Relaxed structures from a DFT study of cyclo[CH2CH2CH2CH2CH2] adsorbed on Si-terminated TaSi2(10-12)

They can include metastable forms and reference structures, such as a clean host or a free molecule. Learned potentials proposed many of the starting structures, and made any amorphous part.

A slab (C5H10Si60Ta27), relaxed in rev-vdW-DF2 with the first 45 atoms held:
102
Lattice="14.3049 0 0 -4.6427 10.6756 0 0 0 25" pbc="T T F"
Si 10.787 1.638 6
Si 6.519 2.264 6.038
Si -0.298 5.197 6
Si 9.74 5.822 6.038
Si 2.923 8.755 6
Si -1.344 9.381 6.038
Si 13.721 0.529 6.488
Si 2.636 4.087 6.488
Si 5.857 7.646 6.488
Ta 8.317 0.564 6.88
Si 4.068 1.101 6.86
Ta 11.538 4.123 6.88
Si 7.289 4.66 6.86
Ta 0.454 7.681 6.88
Si 10.509 8.218 6.86
Ta 0.257 3.004 7.31
Ta 3.478 6.563 7.31
Ta 6.698 10.121 7.31
Ta 1.67 0.107 7.74
Ta 4.891 3.665 7.74
Ta 8.112 7.224 7.74
Si 9.069 3.049 7.759
Si -2.015 6.607 7.759
Si 1.205 10.166 7.759
Si 12.182 1.921 8.132
Si 1.098 5.48 8.132
Si 4.319 9.038 8.132
Si 6.761 2.045 8.581
Si 2.493 2.671 8.62
Si 9.981 5.604 8.581
Si 5.714 6.229 8.62
Si -1.103 9.162 8.581
Si 8.935 9.788 8.62
Si 9.695 0.936 9.069
Si -1.389 4.494 9.069
Si 1.831 8.053 9.069
Si 0.042 1.508 9.442
Si 3.263 5.067 9.442
Si 6.483 8.625 9.442
Ta 4.291 0.971 9.461
Ta 7.512 4.53 9.461
Ta 10.733 8.088 9.461
Ta 10.536 3.411 9.891
Ta -0.548 6.97 9.891
Ta 2.672 10.528 9.891
Ta 11.949 0.515 10.3
Si 5.046 3.442 10.312
Ta 0.865 4.073 10.302
Si 8.268 7 10.313
Ta 4.085 7.632 10.302
Si -2.817 10.559 10.312
Si 8.178 2.326 10.697
Si 11.399 5.884 10.698
Si 0.316 9.443 10.697
Si 12.776 3.084 11.177
Si 1.693 6.643 11.175
Si 4.913 10.201 11.174
Si 2.702 2.459 11.259
Si 5.921 6.017 11.256
Si 9.141 9.577 11.261
Si 5.649 1.36 11.713
Si 8.87 4.918 11.714
Si -2.212 8.474 11.71
Ta 0.288 1.411 12.02
Ta 3.508 4.969 12.023
Ta 6.729 8.527 12.021
Si 10.402 1.927 12.21
Si -0.682 5.485 12.212
Si 2.541 9.043 12.21
Ta 3.325 0.23 12.387
Ta 6.545 3.789 12.387
Ta 9.765 7.349 12.389
Ta 7.913 0.915 12.84
Ta 11.134 4.473 12.842
Ta 0.05 8.032 12.841
Si 12.204 0.264 12.94
Si 1.125 3.822 12.943
Si 4.35 7.381 12.944
Si 4.157 2.668 13.239
Si 7.371 6.226 13.235
Si -3.695 9.788 13.231
Si 12.76 2.636 13.58
Si 8.866 3.315 13.622
Si 1.678 6.201 13.576
Si -2.22 6.876 13.623
Si 4.896 9.758 13.577
Si 1.004 10.431 13.621
H 9.032 7.808 15.548
H 6.81 8.445 15.492
H 9.038 10.607 15.526
H 11.312 0.065 16.161
C 7.235 8.619 16.497
C 8.683 8.069 16.565
C 8.82 10.475 16.603
H -3.713 9.163 16.786
C 7.336 10.135 16.797
H 13.77 0.726 17.113
C 9.541 9.223 17.112
H 8.764 7.153 17.168
H 6.565 8.111 17.207
H 7.047 10.335 17.842
H 9.536 9.215 18.215

A slab (C5H10Si60Ta27), relaxed in rev-vdW-DF2 with the first 45 atoms held:
102
Lattice="14.3049 0 0 -4.6427 10.6756 0 0 0 25" pbc="T T F"
Si 10.787 1.638 6
Si 6.519 2.264 6.038
Si -0.298 5.197 6
Si 9.74 5.822 6.038
Si 2.923 8.755 6
Si -1.344 9.381 6.038
Si 13.721 0.529 6.488
Si 2.636 4.087 6.488
Si 5.857 7.646 6.488
Ta 8.317 0.564 6.88
Si 4.068 1.101 6.86
Ta 11.538 4.123 6.88
Si 7.289 4.66 6.86
Ta 0.454 7.681 6.88
Si 10.509 8.218 6.86
Ta 0.257 3.004 7.31
Ta 3.478 6.563 7.31
Ta 6.698 10.121 7.31
Ta 1.67 0.107 7.74
Ta 4.891 3.665 7.74
Ta 8.112 7.224 7.74
Si 9.069 3.049 7.759
Si -2.015 6.607 7.759
Si 1.205 10.166 7.759
Si 12.182 1.921 8.132
Si 1.098 5.48 8.132
Si 4.319 9.038 8.132
Si 6.761 2.045 8.581
Si 2.493 2.671 8.62
Si 9.981 5.604 8.581
Si 5.714 6.229 8.62
Si -1.103 9.162 8.581
Si 8.935 9.788 8.62
Si 9.695 0.936 9.069
Si -1.389 4.494 9.069
Si 1.831 8.053 9.069
Si 0.042 1.508 9.442
Si 3.263 5.067 9.442
Si 6.483 8.625 9.442
Ta 4.291 0.971 9.461
Ta 7.512 4.53 9.461
Ta 10.733 8.088 9.461
Ta 10.536 3.411 9.891
Ta -0.548 6.97 9.891
Ta 2.672 10.528 9.891
Ta 11.949 0.515 10.302
Si 5.046 3.442 10.313
Ta 0.865 4.073 10.302
Si 8.268 7 10.312
Ta 4.085 7.631 10.297
Si -2.816 10.559 10.313
Si 8.178 2.325 10.697
Si 11.4 5.884 10.698
Si 0.315 9.443 10.698
Si 12.777 3.084 11.175
Si 1.693 6.642 11.172
Si 4.914 10.198 11.169
Si 2.702 2.459 11.261
Si 5.921 6.018 11.261
Si 9.142 9.576 11.259
Si 5.648 1.36 11.716
Si 8.87 4.917 11.713
Si -2.214 8.477 11.714
Ta 0.287 1.411 12.023
Ta 3.508 4.969 12.021
Ta 6.728 8.527 12.023
Si 10.403 1.927 12.21
Si -0.681 5.484 12.21
Si 2.538 9.043 12.21
Ta 3.324 0.23 12.389
Ta 6.546 3.788 12.387
Ta 9.766 7.347 12.387
Ta 7.914 0.914 12.84
Ta 11.134 4.473 12.84
Ta 0.05 8.032 12.839
Si 12.21 0.265 12.944
Si 1.126 3.823 12.944
Si 4.341 7.388 12.933
Si 4.157 2.671 13.242
Si 7.383 6.227 13.238
Si -3.708 9.785 13.239
Si 12.761 2.643 13.577
Si 8.865 3.314 13.622
Si 1.679 6.202 13.573
Si -2.217 6.873 13.621
Si 4.916 9.775 13.569
Si 1.004 10.432 13.625
H 5.352 6.324 15.484
H 3.098 8.333 15.636
H 5.987 8.524 15.839
H 3.093 5.919 16.162
C 5.164 6.614 16.533
C 3.214 8.064 16.703
C 3.648 6.599 16.831
C 5.635 8.072 16.785
H 4.405 9.897 17.037
H 5.711 5.887 17.152
H 2.253 8.279 17.195
C 4.397 8.83 17.306
H 6.484 8.128 17.483
H 3.465 6.25 17.861
H 4.351 8.768 18.406

A slab (C5H10Si60Ta27), relaxed in rev-vdW-DF2 with the first 45 atoms held:
102
Lattice="14.3049 0 0 -4.6427 10.6756 0 0 0 25" pbc="T T F"
Si 10.787 1.638 6
Si 6.519 2.264 6.038
Si -0.298 5.197 6
Si 9.74 5.822 6.038
Si 2.923 8.755 6
Si -1.344 9.381 6.038
Si 13.721 0.529 6.488
Si 2.636 4.087 6.488
Si 5.857 7.646 6.488
Ta 8.317 0.564 6.88
Si 4.068 1.101 6.86
Ta 11.538 4.123 6.88
Si 7.289 4.66 6.86
Ta 0.454 7.681 6.88
Si 10.509 8.218 6.86
Ta 0.257 3.004 7.31
Ta 3.478 6.563 7.31
Ta 6.698 10.121 7.31
Ta 1.67 0.107 7.74
Ta 4.891 3.665 7.74
Ta 8.112 7.224 7.74
Si 9.069 3.049 7.759
Si -2.015 6.607 7.759
Si 1.205 10.166 7.759
Si 12.182 1.921 8.132
Si 1.098 5.48 8.132
Si 4.319 9.038 8.132
Si 6.761 2.045 8.581
Si 2.493 2.671 8.62
Si 9.981 5.604 8.581
Si 5.714 6.229 8.62
Si -1.103 9.162 8.581
Si 8.935 9.788 8.62
Si 9.695 0.936 9.069
Si -1.389 4.494 9.069
Si 1.831 8.053 9.069
Si 0.042 1.508 9.442
Si 3.263 5.067 9.442
Si 6.483 8.625 9.442
Ta 4.291 0.971 9.461
Ta 7.512 4.53 9.461
Ta 10.733 8.088 9.461
Ta 10.536 3.411 9.891
Ta -0.548 6.97 9.891
Ta 2.672 10.528 9.891
Ta 11.949 0.514 10.302
Si 5.047 3.441 10.313
Ta 0.865 4.072 10.297
Si 8.268 7 10.313
Ta 4.086 7.632 10.302
Si -2.817 10.558 10.313
Si 8.179 2.326 10.697
Si 11.399 5.885 10.698
Si 0.315 9.442 10.697
Si 12.777 3.084 11.171
Si 1.693 6.64 11.172
Si 4.914 10.201 11.175
Si 2.7 2.459 11.262
Si 5.921 6.017 11.259
Si 9.144 9.576 11.26
Si 5.65 1.358 11.712
Si 8.87 4.918 11.714
Si -2.215 8.477 11.716
Ta 0.287 1.411 12.019
Ta 3.508 4.968 12.024
Ta 6.729 8.527 12.023
Si 10.403 1.925 12.209
Si -0.683 5.484 12.211
Si 2.539 9.043 12.211
Ta 3.324 0.23 12.387
Ta 6.546 3.788 12.387
Ta 9.766 7.347 12.388
Ta 7.913 0.914 12.84
Ta 11.135 4.473 12.839
Ta 0.05 8.031 12.841
Si 12.213 0.262 12.945
Si 1.12 3.825 12.934
Si 4.346 7.382 12.943
Si 4.165 2.667 13.237
Si 7.377 6.226 13.238
Si -3.708 9.788 13.242
Si 12.757 2.638 13.57
Si 8.868 3.313 13.621
Si 1.69 6.212 13.573
Si -2.218 6.873 13.624
Si 4.898 9.76 13.577
Si 1.001 10.432 13.622
H 2.19 2.616 15.5
H 0.064 1.737 15.71
H -0.132 4.593 15.662
H 2.25 4.891 16.254
C 1.829 2.732 16.537
C 0.434 2.07 16.697
C 0.127 4.47 16.73
C 1.635 4.226 16.884
H 12.764 3.036 16.966
H 2.589 2.261 17.178
H 0.459 1.174 17.334
C -0.488 3.169 17.259
H -0.225 5.37 17.255
H 1.93 4.417 17.929
H -0.451 3.168 18.362

A slab (C5H10Si60Ta27), relaxed in rev-vdW-DF2 with the first 45 atoms held:
102
Lattice="14.3049 0 0 -4.6427 10.6756 0 0 0 25" pbc="T T F"
Si 10.787 1.638 6
Si 6.519 2.264 6.038
Si -0.298 5.197 6
Si 9.74 5.822 6.038
Si 2.923 8.755 6
Si -1.344 9.381 6.038
Si 13.721 0.529 6.488
Si 2.636 4.087 6.488
Si 5.857 7.646 6.488
Ta 8.317 0.564 6.88
Si 4.068 1.101 6.86
Ta 11.538 4.123 6.88
Si 7.289 4.66 6.86
Ta 0.454 7.681 6.88
Si 10.509 8.218 6.86
Ta 0.257 3.004 7.31
Ta 3.478 6.563 7.31
Ta 6.698 10.121 7.31
Ta 1.67 0.107 7.74
Ta 4.891 3.665 7.74
Ta 8.112 7.224 7.74
Si 9.069 3.049 7.759
Si -2.015 6.607 7.759
Si 1.205 10.166 7.759
Si 12.182 1.921 8.132
Si 1.098 5.48 8.132
Si 4.319 9.038 8.132
Si 6.761 2.045 8.581
Si 2.493 2.671 8.62
Si 9.981 5.604 8.581
Si 5.714 6.229 8.62
Si -1.103 9.162 8.581
Si 8.935 9.788 8.62
Si 9.695 0.936 9.069
Si -1.389 4.494 9.069
Si 1.831 8.053 9.069
Si 0.042 1.508 9.442
Si 3.263 5.067 9.442
Si 6.483 8.625 9.442
Ta 4.291 0.971 9.461
Ta 7.512 4.53 9.461
Ta 10.733 8.088 9.461
Ta 10.536 3.411 9.891
Ta -0.548 6.97 9.891
Ta 2.672 10.528 9.891
Ta 11.949 0.514 10.302
Si 5.047 3.441 10.313
Ta 0.864 4.073 10.302
Si 8.267 7 10.312
Ta 4.085 7.631 10.3
Si -2.817 10.559 10.312
Si 8.178 2.326 10.698
Si 11.4 5.884 10.697
Si 0.315 9.443 10.697
Si 12.777 3.084 11.175
Si 1.692 6.642 11.174
Si 4.913 10.201 11.177
Si 2.7 2.457 11.255
Si 5.921 6.018 11.261
Si 9.143 9.576 11.259
Si 5.65 1.359 11.714
Si 8.872 4.916 11.71
Si -2.214 8.476 11.713
Ta 0.287 1.41 12.023
Ta 3.508 4.968 12.021
Ta 6.729 8.528 12.021
Si 10.402 1.927 12.212
Si -0.68 5.484 12.21
Si 2.538 9.044 12.21
Ta 3.324 0.23 12.387
Ta 6.544 3.789 12.389
Ta 9.766 7.347 12.387
Ta 7.914 0.914 12.842
Ta 11.134 4.473 12.841
Ta 0.05 8.032 12.84
Si 12.209 0.264 12.943
Si 1.128 3.822 12.944
Si 4.34 7.381 12.94
Si 4.15 2.666 13.232
Si 7.387 6.228 13.233
Si -3.707 9.784 13.239
Si 12.762 2.643 13.576
Si 8.865 3.317 13.623
Si 1.677 6.201 13.577
Si -2.217 6.872 13.621
Si 4.896 9.752 13.58
Si 1.003 10.432 13.623
H 3.598 4.789 15.476
H 5.73 6.924 15.518
H 5.785 4.069 15.567
H 3.385 7.043 16.272
C 3.995 4.92 16.499
C 5.445 4.371 16.575
C 5.557 6.785 16.603
H 7.348 5.491 16.708
C 4.088 6.423 16.852
C 6.312 5.539 17.08
H 5.873 7.713 17.105
H 5.528 3.478 17.211
H 3.308 4.384 17.169
H 3.848 6.579 17.917
H 6.357 5.536 18.182

A slab (C5H10Si60Ta27), relaxed in rev-vdW-DF2 with the first 45 atoms held:
102
Lattice="14.3049 0 0 -4.6427 10.6756 0 0 0 25" pbc="T T F"
Si 10.787 1.638 6
Si 6.519 2.264 6.038
Si -0.298 5.197 6
Si 9.74 5.822 6.038
Si 2.923 8.755 6
Si -1.344 9.381 6.038
Si 13.721 0.529 6.488
Si 2.636 4.087 6.488
Si 5.857 7.646 6.488
Ta 8.317 0.564 6.88
Si 4.068 1.101 6.86
Ta 11.538 4.123 6.88
Si 7.289 4.66 6.86
Ta 0.454 7.681 6.88
Si 10.509 8.218 6.86
Ta 0.257 3.004 7.31
Ta 3.478 6.563 7.31
Ta 6.698 10.121 7.31
Ta 1.67 0.107 7.74
Ta 4.891 3.665 7.74
Ta 8.112 7.224 7.74
Si 9.069 3.049 7.759
Si -2.015 6.607 7.759
Si 1.205 10.166 7.759
Si 12.182 1.921 8.132
Si 1.098 5.48 8.132
Si 4.319 9.038 8.132
Si 6.761 2.045 8.581
Si 2.493 2.671 8.62
Si 9.981 5.604 8.581
Si 5.714 6.229 8.62
Si -1.103 9.162 8.581
Si 8.935 9.788 8.62
Si 9.695 0.936 9.069
Si -1.389 4.494 9.069
Si 1.831 8.053 9.069
Si 0.042 1.508 9.442
Si 3.263 5.067 9.442
Si 6.483 8.625 9.442
Ta 4.291 0.971 9.461
Ta 7.512 4.53 9.461
Ta 10.733 8.088 9.461
Ta 10.536 3.411 9.891
Ta -0.548 6.97 9.891
Ta 2.672 10.528 9.891
Ta 11.949 0.515 10.303
Si 5.046 3.442 10.313
Ta 0.865 4.073 10.301
Si 8.267 7 10.312
Ta 4.086 7.631 10.302
Si -2.816 10.559 10.313
Si 8.179 2.326 10.697
Si 11.399 5.884 10.697
Si 0.315 9.444 10.699
Si 12.777 3.084 11.174
Si 1.693 6.643 11.176
Si 4.914 10.201 11.174
Si 2.7 2.459 11.262
Si 5.922 6.018 11.26
Si 9.141 9.573 11.251
Si 5.65 1.358 11.711
Si 8.87 4.918 11.714
Si -2.214 8.476 11.716
Ta 0.286 1.41 12.02
Ta 3.508 4.969 12.022
Ta 6.729 8.527 12.023
Si 10.404 1.926 12.21
Si -0.683 5.486 12.21
Si 2.54 9.042 12.21
Ta 3.323 0.231 12.391
Ta 6.545 3.789 12.387
Ta 9.766 7.347 12.386
Ta 7.913 0.914 12.84
Ta 11.134 4.474 12.841
Ta 0.05 8.031 12.841
Si 12.215 0.265 12.945
Si 1.118 3.822 12.942
Si 4.346 7.381 12.943
Si 4.165 2.671 13.235
Si 7.378 6.226 13.239
Si -3.723 9.785 13.23
Si 12.762 2.645 13.577
Si 8.867 3.314 13.621
Si 1.674 6.194 13.579
Si -2.218 6.875 13.624
Si 4.899 9.76 13.575
Si 1.006 10.431 13.62
H 2.903 0.086 15.467
H 0.339 1.654 15.535
H 2.292 2.876 15.517
H -3.945 10.109 16.331
C 0.802 1.638 16.537
C 2.084 2.514 16.541
C 2.76 0.193 16.561
H 4.201 1.869 16.568
C 1.262 0.203 16.884
C 3.227 1.585 16.997
H -1.333 10.044 17.04
H 0.042 2.007 17.241
H 1.987 3.406 17.176
H 1.114 0.002 17.958
H 3.329 1.614 18.095
